Relaxed structures from a DFT study of interstitial H in amorphous InGaZnO4 (cooled at 270 K/ps)

They can include metastable forms and reference structures, such as a clean host or a free molecule. Learned potentials proposed many of the starting structures, and made any amorphous part.

A periodic cell (Ga24HIn24O96Zn24, charge +1), relaxed in r2SCAN:
169
Lattice="12.9558 0 0 0 12.9558 0 0 0 12.9558" pbc="T T T"
O 4.52 4.416 0.149
O 9.452 6.82 0.337
Ga 10.144 5.13 0.399
Zn 4.589 11.942 0.377
O 10.578 1.414 0.625
Zn 4.432 2.194 0.665
Zn 7.567 3.454 0.724
Ga 1.935 10.795 0.828
Ga 5.234 6.035 0.894
O 6.013 10.62 0.947
O 7.9 12.822 1.092
Zn 12.314 0.12 1.244
O 2.513 1.485 1.22
O 11.717 4.589 1.218
O 3.675 6.978 1.318
O 9.302 3.829 1.374
In 0.438 5.799 1.435
O 9.769 9.716 1.406
O 1.801 4.22 1.515
O 12.242 7.768 1.497
O 0.459 11.43 1.616
O 4.868 0.349 1.726
O 6.16 2.613 1.817
Ga 10.893 2.874 1.846
Zn 9.927 7.827 1.845
In 11.791 10.21 1.993
O 3.25 10.315 2.006
Zn 9.077 11.484 2.027
Ga 6.613 0.771 2.134
O 12.568 1.898 2.09
Ga 1.292 2.57 2.118
O 6.191 5.498 2.374
O 10.867 12.124 2.427
Zn 3.737 8.388 2.604
Ga 6.109 10.286 2.792
Zn 3.224 0.611 2.903
O 5.676 8.542 2.898
Ga 5.834 3.906 3.191
O 7.797 10.809 3.308
O 1.049 6.302 3.377
O 10.311 7.071 3.497
O 10.348 2.419 3.581
Zn 10.862 0.576 3.682
O 4.09 3.909 3.766
Zn 2.807 5.547 3.846
Zn 6.196 6.928 3.765
In 12.353 7.462 3.826
O 12.439 9.528 3.83
Ga 3.195 10.791 3.833
O 7.119 0.644 3.886
O 1.777 2.074 3.862
O 5.002 11.292 3.912
H 5.188 1.85 4.116
O 2.256 12.309 4.09
O 7.132 3.403 4.432
O 3.004 9.057 4.373
O 4.437 1.379 4.494
O 4.404 6.571 4.674
Ga 8.082 1.798 5.022
Ga 3.072 2.831 4.995
O 7.565 6.616 5.008
Ga 8.428 11.205 4.951
O 9.421 12.82 5.105
Zn 11.164 3.089 5.178
In 9.359 7.651 5.262
In 5.612 12.715 5.332
In 1.124 0.529 5.404
O 11.998 0.882 5.4
O 9.45 9.775 5.463
O 2.382 4.524 5.599
Ga 4.012 8.171 5.623
In 8.161 4.71 5.674
Zn 12.313 9.674 5.702
O 11.549 7.731 5.867
O 9.349 2.798 6.044
O 12.187 4.333 6.176
O 7.152 11.483 6.264
O 2.501 1.713 6.401
Zn 4.06 5.532 6.396
O 9.776 5.818 6.424
O 5.349 9.204 6.371
Ga 10.793 12.823 6.389
O 6.883 1.322 6.467
Ga 0.989 4.568 6.826
O 11.411 11.157 6.802
Ga 11.575 6.121 6.891
O 3.136 7.182 6.893
O 4.281 12.27 6.853
O 0.833 9.534 6.95
O 0.388 6.231 7.444
O 8.447 8.149 7.424
Ga 6.615 8.409 7.506
In 9.767 9.85 7.546
O 0.949 12.61 7.496
O 4.825 4.319 7.621
O 7.405 4.542 7.574
In 7.754 12.742 7.778
O 9.811 0.535 7.854
Zn 10.29 2.491 7.916
In 1.562 7.916 7.938
In 6.238 2.652 7.991
In 4.72 10.628 7.991
In 3.001 0.523 8.101
O 5.617 7.001 8.094
Zn 8.824 6.165 8.194
O 1.74 3.741 8.257
In 12.951 10.72 8.394
O 12.136 2.161 8.62
Ga 0.045 0.595 8.844
O 10.733 6.429 8.794
O 3.312 9.342 8.838
O 11.334 9.312 8.762
O 4.354 1.964 8.913
Ga 6.258 5.394 8.862
O 6.353 9.633 8.913
O 8.804 11.158 8.93
O 9.673 3.817 9.109
O 6.992 0.926 9.272
In 3.552 3.969 9.251
In 4.227 7.597 9.648
O 3.956 12.044 9.564
O 11.915 12.237 9.623
O 1.599 1.048 9.794
O 7.705 6.254 9.758
O 2.116 7.115 9.778
O 6.467 3.61 9.891
Ga 10.953 7.953 9.886
In 0.696 3.091 9.953
Ga 10.863 4.934 9.951
In 9.91 12.69 9.951
O 4.753 5.59 10.136
Zn 7.885 9.717 10.063
O 12.627 4.845 10.185
O 0.956 10.509 10.22
In 5.214 0.701 10.462
Ga 0.963 6.055 10.724
In 2.954 10.463 10.701
In 8.415 3.346 10.777
O 9.388 8.403 10.776
O 2.239 4.451 10.852
O 12.381 7.381 10.853
O 10.077 1.545 10.964
Zn 12.644 11.359 11.403
Zn 5.591 4.408 11.495
O 9.951 4.819 11.53
O 4.199 8.811 11.49
In 8.043 6.681 11.747
O 3.938 1.733 11.805
O 5.835 12.275 11.834
O 9.054 12.11 11.854
Zn 11.79 1.702 11.973
O 0.524 2.582 11.972
O 7.61 9.829 11.979
In 1.936 0.935 12.073
O 7.353 4.72 12.238
O 12.922 0.037 12.319
O 7.698 2.026 12.268
Zn 9.675 9.648 12.362
In 12.85 8.388 12.536
O 11.619 10.079 12.45
O 2.82 11.837 12.469
Ga 9.091 0.906 12.621
O 1.334 6.484 12.557
Ga 7.316 11.578 12.589
Zn 2.582 4.365 12.715
Zn 2.947 7.794 12.689
Zn 5.856 9.041 12.685
O 1.722 9.312 12.718
O 6.222 7.173 12.762

A periodic cell (Ga24HIn24O96Zn24, charge +1), relaxed in HSE06:
169
Lattice="12.9558 0 0 0 12.9558 0 0 0 12.9558" pbc="T T T"
O 4.513 4.437 0.148
O 9.439 6.802 0.34
Ga 10.14 5.12 0.397
Zn 4.593 11.958 0.376
O 10.591 1.415 0.605
Zn 4.43 2.179 0.66
Zn 7.584 3.446 0.718
Ga 1.935 10.781 0.829
Ga 5.234 6.051 0.89
O 6.009 10.629 0.951
O 7.895 12.834 1.087
Zn 12.328 0.114 1.242
O 2.523 1.483 1.21
O 11.716 4.586 1.203
O 3.691 7.005 1.315
O 9.314 3.82 1.376
In 0.425 5.787 1.428
O 9.797 9.727 1.41
O 1.791 4.221 1.509
O 12.234 7.742 1.491
O 0.451 11.404 1.608
O 4.878 0.359 1.734
O 6.167 2.62 1.816
Ga 10.911 2.866 1.828
Zn 9.931 7.828 1.828
In 11.785 10.228 2.03
O 3.241 10.319 2.019
Zn 9.082 11.503 2.025
Ga 6.621 0.78 2.139
O 12.588 1.9 2.051
Ga 1.304 2.566 2.103
O 6.169 5.508 2.376
O 10.875 12.136 2.422
Zn 3.758 8.406 2.612
Ga 6.118 10.301 2.792
Zn 3.222 0.613 2.909
O 5.689 8.561 2.924
Ga 5.817 3.915 3.18
O 7.804 10.824 3.309
O 1.02 6.291 3.367
O 10.304 7.088 3.494
O 10.392 2.425 3.563
Zn 10.848 0.572 3.706
O 1.782 2.059 3.846
O 4.083 3.904 3.776
Zn 2.785 5.539 3.842
Zn 6.193 6.93 3.77
In 12.337 7.453 3.809
O 12.435 9.508 3.835
Ga 3.206 10.793 3.84
O 7.123 0.676 3.895
O 5.009 11.303 3.915
H 5.182 1.849 4.124
O 2.255 12.3 4.096
O 7.101 3.451 4.446
O 3.021 9.067 4.392
O 4.439 1.375 4.502
O 4.39 6.573 4.674
Ga 8.015 1.86 5.035
Ga 3.057 2.819 4.985
O 7.574 6.622 5.008
Ga 8.434 11.19 4.958
O 9.461 12.76 5.099
Zn 11.134 3.12 5.165
In 9.363 7.643 5.257
In 5.612 12.716 5.337
In 1.129 0.508 5.404
O 12.018 0.834 5.406
O 9.418 9.745 5.496
O 2.361 4.51 5.591
Ga 4.02 8.167 5.633
In 8.14 4.734 5.704
Zn 12.326 9.643 5.714
O 11.55 7.711 5.852
O 9.321 2.813 6.021
O 12.17 4.339 6.182
O 7.16 11.518 6.256
O 2.491 1.701 6.389
Zn 4.031 5.51 6.376
O 9.764 5.833 6.437
O 5.348 9.198 6.39
Ga 10.808 12.784 6.386
O 6.86 1.343 6.475
Ga 0.971 4.561 6.822
O 11.418 11.121 6.814
Ga 11.568 6.121 6.894
O 3.162 7.179 6.913
O 4.288 12.271 6.857
O 0.832 9.507 6.977
O 0.385 6.227 7.43
O 8.439 8.156 7.466
Ga 6.615 8.442 7.538
O 0.964 12.59 7.491
O 4.817 4.336 7.629
O 7.384 4.539 7.585
In 9.776 9.834 7.561
O 9.82 0.524 7.838
In 7.765 12.758 7.769
Zn 10.304 2.466 7.945
In 1.567 7.888 7.927
In 6.214 2.656 8.004
In 4.71 10.632 7.991
In 3.004 0.525 8.089
O 1.737 3.746 8.247
Zn 8.821 6.211 8.211
O 5.646 7.043 8.177
In 0.001 10.7 8.402
O 12.161 2.143 8.61
Ga 0.068 0.58 8.834
O 10.735 6.426 8.807
O 3.331 9.34 8.846
O 11.333 9.299 8.778
O 4.334 1.973 8.908
Ga 6.25 5.397 8.873
O 6.374 9.712 8.893
O 8.827 11.172 8.914
O 9.681 3.794 9.126
O 6.945 0.912 9.238
In 3.542 3.973 9.24
O 3.949 12.045 9.556
O 11.936 12.225 9.607
In 4.199 7.589 9.663
O 1.612 1.047 9.776
O 7.728 6.183 9.794
O 2.093 7.12 9.777
In 0.701 3.088 9.935
O 6.447 3.607 9.894
Ga 10.947 7.948 9.908
In 9.941 12.668 9.937
Ga 10.863 4.927 9.955
O 4.734 5.586 10.132
Zn 7.887 9.762 10.069
O 12.626 4.835 10.174
O 0.978 10.51 10.211
In 5.196 0.686 10.442
Ga 0.951 6.049 10.727
In 2.964 10.469 10.688
In 8.388 3.413 10.768
O 2.236 4.45 10.834
O 9.374 8.401 10.782
O 10.128 1.5 10.937
O 12.361 7.362 10.886
Zn 12.664 11.349 11.4
Zn 5.582 4.428 11.497
O 9.954 4.811 11.532
O 4.183 8.815 11.488
O 3.942 1.704 11.801
In 8.036 6.688 11.76
O 9.046 12.121 11.838
O 5.835 12.298 11.834
O 0.546 2.561 11.936
Zn 11.819 1.673 11.964
O 7.609 9.861 11.982
In 1.948 0.932 12.06
O 7.75 2.056 12.237
O 0.005 0.02 12.321
O 7.342 4.733 12.25
Zn 9.672 9.669 12.36
O 11.612 10.069 12.41
O 2.824 11.813 12.469
Ga 9.127 0.922 12.569
O 1.338 6.456 12.559
In 12.824 8.388 12.551
Ga 7.313 11.608 12.588
Zn 2.579 4.399 12.707
Zn 2.926 7.798 12.695
Zn 5.855 9.058 12.674
O 1.689 9.293 12.745
O 6.227 7.188 12.761

A periodic cell (Ga24HIn24O96Zn24, charge +1), relaxed in r2SCAN:
169
Lattice="12.9558 0 0 0 12.9558 0 0 0 12.9558" pbc="T T T"
O 4.503 4.419 0.141
O 9.45 6.81 0.336
Ga 10.139 5.118 0.404
Zn 4.593 11.939 0.362
O 10.564 1.408 0.627
Zn 4.425 2.2 0.7
Zn 7.557 3.461 0.718
Ga 1.931 10.793 0.843
Ga 5.216 6.015 0.934
O 6.001 10.611 0.958
O 7.902 12.818 1.095
O 11.701 4.584 1.245
Zn 12.29 0.11 1.259
O 2.524 1.466 1.317
O 9.292 3.817 1.373
In 0.433 5.781 1.435
O 3.664 6.978 1.357
O 9.764 9.711 1.404
O 1.753 4.177 1.481
O 12.238 7.752 1.501
O 0.447 11.422 1.62
O 4.911 0.333 1.696
O 6.167 2.612 1.8
Zn 9.919 7.82 1.843
Ga 10.878 2.863 1.856
In 11.779 10.208 1.998
O 3.234 10.328 2.038
Zn 9.061 11.474 2.043
O 12.548 1.88 2.098
Ga 6.625 0.793 2.155
Ga 1.272 2.548 2.171
O 6.201 5.465 2.387
O 10.853 12.117 2.436
Zn 3.729 8.417 2.617
Ga 6.079 10.313 2.816
O 5.657 8.565 2.942
Zn 3.371 0.613 2.958
Ga 5.803 3.843 3.199
O 7.782 10.797 3.317
O 1.05 6.31 3.374
O 10.304 7.09 3.507
O 10.319 2.411 3.589
O 4.014 4.019 3.552
Zn 10.793 0.561 3.698
Zn 6.208 6.918 3.744
Zn 2.825 5.636 3.822
In 12.35 7.465 3.821
O 12.438 9.531 3.834
O 7.211 0.647 3.876
Ga 3.182 10.822 3.862
O 4.982 11.359 3.922
O 1.615 2.192 3.988
O 2.233 12.345 4.107
O 7.136 3.453 4.431
O 3.006 9.085 4.404
O 4.376 1.48 4.45
O 4.425 6.586 4.688
Ga 3.144 2.909 4.79
Ga 8.072 1.869 5.004
O 7.561 6.657 5.025
Ga 8.377 11.216 4.968
O 9.435 12.781 5.125
Zn 11.17 3.083 5.176
In 9.366 7.671 5.279
In 5.59 12.896 5.269
In 1.065 0.549 5.374
O 11.966 0.908 5.428
O 9.411 9.792 5.496
O 2.457 4.507 5.601
Ga 4.037 8.187 5.627
In 8.159 4.751 5.677
Zn 12.328 9.676 5.706
O 11.57 7.736 5.873
H 3.396 1.081 5.95
O 9.351 2.827 6.046
O 12.216 4.334 6.152
O 7.076 11.55 6.238
O 2.678 1.593 6.386
Zn 4.089 5.55 6.405
O 9.796 5.826 6.422
O 5.377 9.213 6.37
Ga 10.783 12.81 6.408
O 6.894 1.379 6.464
Ga 1.023 4.557 6.797
O 11.43 11.154 6.816
Ga 11.598 6.114 6.885
O 3.155 7.196 6.896
O 4.296 12.352 6.874
O 0.846 9.554 6.958
O 0.422 6.214 7.429
O 8.464 8.14 7.449
Ga 6.634 8.404 7.509
O 0.948 12.664 7.492
O 4.835 4.317 7.626
O 7.416 4.573 7.583
In 9.773 9.852 7.565
In 7.738 12.762 7.754
O 9.801 0.543 7.861
Zn 10.27 2.501 7.908
In 1.57 7.923 7.924
In 6.235 2.665 8.002
In 4.756 10.655 7.951
O 5.623 7 8.085
O 1.747 3.63 8.197
Zn 8.836 6.151 8.207
In 2.981 0.441 8.269
In 12.948 10.722 8.407
O 12.118 2.17 8.636
O 10.746 6.428 8.797
O 11.345 9.31 8.774
O 3.338 9.369 8.823
Ga 0.007 0.598 8.861
O 4.34 1.954 8.947
Ga 6.265 5.405 8.875
O 6.357 9.634 8.908
O 8.787 11.167 8.921
O 9.669 3.829 9.108
In 3.546 3.966 9.232
O 7.005 0.942 9.27
In 4.231 7.611 9.632
O 4.001 12.027 9.606
O 11.894 12.231 9.63
O 1.563 1.018 9.836
O 7.705 6.273 9.774
O 2.116 7.133 9.771
In 0.699 3.089 9.949
O 6.466 3.617 9.898
Ga 10.953 7.949 9.895
Ga 10.875 4.928 9.953
In 9.883 12.696 9.953
O 12.646 4.855 10.144
O 4.746 5.599 10.127
Zn 7.878 9.725 10.07
O 0.978 10.551 10.22
In 5.257 0.738 10.505
Ga 0.965 6.069 10.718
In 2.973 10.448 10.711
In 8.422 3.344 10.782
O 2.237 4.448 10.823
O 9.392 8.413 10.781
O 12.384 7.38 10.864
O 10.068 1.544 10.971
Zn 12.648 11.366 11.412
Zn 5.59 4.44 11.499
O 9.986 4.783 11.539
O 4.199 8.795 11.497
O 3.92 1.716 11.845
In 8.025 6.699 11.763
O 5.848 12.26 11.826
O 9.051 12.097 11.857
Zn 11.782 1.707 11.986
O 0.524 2.586 11.973
O 7.603 9.815 11.99
In 1.925 0.932 12.132
O 7.365 4.723 12.227
O 12.913 0.042 12.337
O 7.681 2.018 12.258
Zn 9.679 9.661 12.36
O 11.628 10.078 12.453
O 2.815 11.831 12.483
Ga 9.074 0.897 12.629
O 1.342 6.472 12.555
In 12.855 8.385 12.55
Ga 7.315 11.564 12.61
Zn 2.561 4.334 12.7
Zn 2.952 7.778 12.705
Zn 5.851 9.028 12.708
O 1.73 9.305 12.732
O 6.204 7.159 12.794

A periodic cell (Ga24HIn24O96Zn24, charge +1), relaxed in HSE06:
169
Lattice="12.9558 0 0 0 12.9558 0 0 0 12.9558" pbc="T T T"
O 4.498 4.443 0.139
O 9.439 6.794 0.339
Ga 10.137 5.11 0.399
Zn 4.597 11.957 0.364
O 10.578 1.409 0.609
Zn 4.426 2.182 0.698
Zn 7.576 3.454 0.712
Ga 1.931 10.779 0.844
Ga 5.219 6.034 0.925
O 5.998 10.62 0.961
O 7.9 12.831 1.092
O 11.704 4.583 1.225
Zn 12.307 0.104 1.257
O 2.538 1.465 1.309
O 9.307 3.81 1.373
In 0.424 5.771 1.428
O 3.682 7.006 1.353
O 9.795 9.723 1.41
O 1.746 4.18 1.475
O 12.236 7.73 1.494
O 0.438 11.395 1.609
O 4.921 0.341 1.711
O 6.176 2.619 1.8
Ga 10.901 2.858 1.835
Zn 9.924 7.822 1.828
In 11.774 10.227 2.041
Zn 9.067 11.492 2.042
O 12.572 1.883 2.053
O 3.224 10.329 2.05
Ga 6.635 0.801 2.162
Ga 1.287 2.545 2.154
O 6.184 5.482 2.384
O 10.862 12.129 2.435
Zn 3.751 8.433 2.626
Ga 6.087 10.329 2.815
Zn 3.366 0.611 2.968
O 5.672 8.585 2.966
Ga 5.794 3.861 3.182
O 7.787 10.816 3.318
O 1.026 6.3 3.364
O 10.304 7.109 3.503
O 10.372 2.421 3.568
O 4.012 4.012 3.561
Zn 10.78 0.563 3.718
Zn 2.81 5.628 3.816
Zn 6.208 6.923 3.75
In 12.34 7.458 3.805
O 12.44 9.513 3.841
O 7.207 0.679 3.89
Ga 3.189 10.82 3.87
O 4.985 11.368 3.923
O 1.623 2.17 3.97
O 2.227 12.33 4.111
O 7.099 3.5 4.447
O 3.021 9.092 4.424
O 4.357 1.463 4.482
O 4.412 6.588 4.689
Ga 3.13 2.901 4.779
Ga 7.997 1.923 5.024
O 7.577 6.659 5.018
Ga 8.384 11.201 4.975
O 9.472 12.723 5.117
Zn 11.145 3.11 5.163
In 9.372 7.662 5.272
In 5.586 12.89 5.28
In 1.068 0.529 5.372
O 11.983 0.866 5.435
O 9.382 9.762 5.524
O 2.436 4.492 5.593
Ga 4.044 8.184 5.638
In 8.141 4.771 5.704
Zn 12.339 9.645 5.719
H 3.388 1.099 5.93
O 11.572 7.716 5.857
O 9.324 2.839 6.021
O 12.2 4.338 6.158
O 7.089 11.583 6.233
O 2.658 1.577 6.38
Zn 4.059 5.529 6.389
O 9.786 5.84 6.431
O 5.374 9.208 6.391
Ga 10.796 12.775 6.405
O 6.866 1.397 6.478
Ga 1.006 4.549 6.793
O 11.432 11.12 6.827
Ga 11.591 6.113 6.884
O 3.177 7.192 6.917
O 4.299 12.342 6.881
O 0.842 9.525 6.987
O 0.417 6.21 7.414
O 8.455 8.147 7.485
Ga 6.632 8.436 7.543
O 0.957 12.642 7.487
O 4.826 4.332 7.635
O 7.396 4.577 7.593
In 9.776 9.837 7.578
O 9.807 0.532 7.844
In 7.746 12.775 7.751
Zn 10.281 2.479 7.928
In 1.573 7.893 7.915
In 6.209 2.67 8.016
In 4.744 10.654 7.956
O 1.743 3.645 8.194
Zn 8.831 6.193 8.22
O 5.645 7.043 8.166
In 2.982 0.438 8.254
In 12.949 10.701 8.415
O 12.141 2.154 8.623
Ga 0.028 0.585 8.848
O 10.747 6.423 8.809
O 11.339 9.295 8.785
O 3.356 9.365 8.837
O 4.321 1.962 8.943
Ga 6.258 5.41 8.887
O 6.382 9.713 8.889
O 8.812 11.181 8.908
O 9.676 3.805 9.123
O 6.955 0.927 9.242
In 3.535 3.968 9.225
In 4.2 7.599 9.649
O 3.987 12.029 9.6
O 11.913 12.221 9.614
O 1.576 1.018 9.814
O 7.724 6.215 9.805
O 2.092 7.134 9.768
In 0.701 3.086 9.933
O 6.453 3.616 9.898
Ga 10.947 7.944 9.915
In 9.913 12.678 9.941
Ga 10.872 4.921 9.954
O 12.641 4.843 10.143
O 4.727 5.593 10.124
Zn 7.882 9.768 10.078
O 0.996 10.552 10.21
In 5.233 0.718 10.484
Ga 0.952 6.061 10.723
In 2.978 10.451 10.701
In 8.4 3.398 10.774
O 2.232 4.447 10.807
O 9.381 8.411 10.788
O 10.113 1.505 10.947
O 12.365 7.363 10.895
Zn 12.666 11.357 11.408
Zn 5.584 4.456 11.5
O 9.981 4.782 11.537
O 4.181 8.799 11.495
O 3.926 1.688 11.842
In 8.023 6.699 11.774
O 9.044 12.109 11.842
O 5.847 12.284 11.83
O 0.545 2.563 11.937
Zn 11.81 1.679 11.978
O 7.604 9.848 11.993
In 1.938 0.929 12.117
O 7.732 2.044 12.233
O 7.354 4.732 12.238
O 12.952 0.026 12.339
Zn 9.678 9.68 12.358
O 11.62 10.068 12.409
O 2.819 11.809 12.485
Ga 9.108 0.911 12.585
O 1.347 6.445 12.556
In 12.829 8.387 12.563
Ga 7.313 11.594 12.609
Zn 2.563 4.372 12.693
Zn 2.931 7.783 12.712
Zn 5.853 9.045 12.695
O 6.212 7.175 12.788
O 1.698 9.288 12.753

A periodic cell (Ga24HIn24O96Zn24, charge +1), relaxed in r2SCAN:
169
Lattice="12.9558 0 0 0 12.9558 0 0 0 12.9558" pbc="T T T"
O 4.531 4.418 0.163
O 9.482 6.815 0.333
Ga 10.191 5.132 0.403
Zn 4.57 11.878 0.415
O 10.565 1.404 0.624
Zn 4.47 2.092 0.633
Zn 7.595 3.465 0.731
Ga 1.92 10.797 0.816
Ga 5.252 6.023 0.926
O 6.03 10.592 0.967
O 7.897 12.809 1.096
O 11.756 4.574 1.232
Zn 12.298 0.098 1.252
O 2.537 1.467 1.26
O 3.701 6.997 1.316
O 9.329 3.841 1.378
O 9.748 9.712 1.395
O 1.856 4.168 1.531
In 0.489 5.77 1.464
O 12.266 7.712 1.518
O 0.455 11.416 1.633
O 4.899 0.326 1.708
O 6.177 2.592 1.777
Ga 10.896 2.858 1.85
Zn 9.838 7.836 1.86
In 11.773 10.206 1.982
O 3.288 10.377 1.97
Zn 9.063 11.476 2.045
O 12.558 1.876 2.067
Ga 1.279 2.518 2.142
Ga 6.623 0.768 2.161
O 6.205 5.435 2.395
O 10.855 12.117 2.426
H 3.431 4.021 2.541
Zn 3.767 8.449 2.543
Ga 6.107 10.31 2.829
Zn 3.35 0.706 2.986
O 5.679 8.56 2.961
Ga 5.806 3.792 3.177
O 7.803 10.792 3.322
O 3.923 4.081 3.391
O 1.002 6.284 3.439
O 10.245 7.091 3.505
O 10.347 2.405 3.583
Zn 10.796 0.547 3.704
Zn 6.218 6.895 3.739
In 12.292 7.463 3.803
O 12.393 9.528 3.829
Ga 3.219 10.849 3.807
O 7.186 0.641 3.887
O 1.677 2.136 3.924
O 5.012 11.377 3.916
Zn 2.728 5.755 4.1
O 2.273 12.358 4.081
O 3.027 9.097 4.317
O 4.458 1.668 4.397
O 7.097 3.443 4.447
O 4.456 6.558 4.71
Ga 8.06 1.844 5.019
Ga 3.055 2.739 5.048
Ga 8.332 11.23 4.989
O 7.542 6.636 5.05
O 9.407 12.791 5.135
Zn 11.188 3.057 5.181
In 5.499 0.019 5.275
In 9.34 7.667 5.296
In 1.084 0.502 5.404
O 11.966 0.866 5.413
O 9.351 9.79 5.513
O 2.516 4.47 5.638
Ga 4.031 8.211 5.565
In 8.164 4.73 5.679
Zn 12.32 9.658 5.706
O 11.54 7.729 5.864
O 9.346 2.815 6.035
O 12.238 4.312 6.151
O 7.021 11.571 6.241
O 5.376 9.191 6.349
O 9.802 5.807 6.418
Ga 10.776 12.79 6.404
O 6.88 1.384 6.476
O 2.412 1.679 6.458
Zn 4.207 5.652 6.532
Ga 1.042 4.544 6.815
O 3.058 7.206 6.751
O 11.398 11.126 6.81
O 4.259 12.305 6.825
Ga 11.603 6.1 6.867
O 0.827 9.523 6.959
O 0.418 6.214 7.413
O 8.441 8.115 7.452
Ga 6.607 8.348 7.49
O 0.908 12.573 7.513
O 7.43 4.573 7.593
In 9.752 9.838 7.568
O 4.849 4.3 7.665
In 7.727 12.757 7.749
O 9.795 0.527 7.863
Zn 10.283 2.48 7.919
In 1.581 7.914 7.939
In 4.752 10.638 7.919
In 6.252 2.657 8.025
O 5.553 6.937 8.011
In 2.983 0.501 8.118
Zn 8.839 6.132 8.21
O 1.76 3.742 8.273
In 12.939 10.705 8.403
O 12.127 2.148 8.635
O 10.746 6.415 8.798
O 3.34 9.336 8.802
O 11.323 9.306 8.781
Ga 0.022 0.572 8.858
O 4.358 1.946 8.925
Ga 6.269 5.391 8.889
O 6.303 9.538 8.922
O 8.753 11.147 8.922
O 9.679 3.815 9.115
O 7.003 0.917 9.285
In 3.568 3.949 9.279
O 3.983 12.024 9.537
O 11.888 12.217 9.645
In 4.266 7.621 9.665
O 1.585 1.02 9.803
O 7.672 6.332 9.754
O 2.152 7.092 9.764
In 0.701 3.072 9.95
O 6.493 3.621 9.911
Ga 10.963 7.935 9.896
In 9.874 12.674 9.949
Ga 10.887 4.92 9.952
Zn 7.855 9.683 10.05
O 12.652 4.839 10.177
O 4.772 5.608 10.158
O 0.966 10.497 10.222
In 5.216 0.673 10.464
Ga 0.988 6.046 10.723
In 2.973 10.467 10.668
In 8.444 3.319 10.796
O 9.4 8.395 10.787
O 2.251 4.43 10.857
O 12.41 7.377 10.851
O 10.061 1.529 10.967
Zn 12.645 11.336 11.408
Zn 5.615 4.425 11.517
O 9.985 4.807 11.536
O 4.202 8.817 11.496
O 3.92 1.724 11.788
In 8.06 6.683 11.752
O 9.044 12.086 11.859
O 5.81 12.255 11.855
Zn 11.781 1.68 11.976
O 0.519 2.563 11.971
O 7.596 9.816 11.965
In 1.925 0.917 12.09
O 7.387 4.72 12.233
O 12.914 0.016 12.329
O 7.696 2.02 12.283
Zn 9.673 9.658 12.351
O 2.811 11.824 12.45
O 11.629 10.059 12.476
Ga 9.076 0.881 12.636
O 1.355 6.453 12.565
In 12.845 8.353 12.563
Ga 7.3 11.559 12.6
Zn 2.603 4.323 12.707
Zn 2.949 7.781 12.681
Zn 5.865 9.023 12.698
O 6.247 7.162 12.799
O 1.712 9.282 12.756
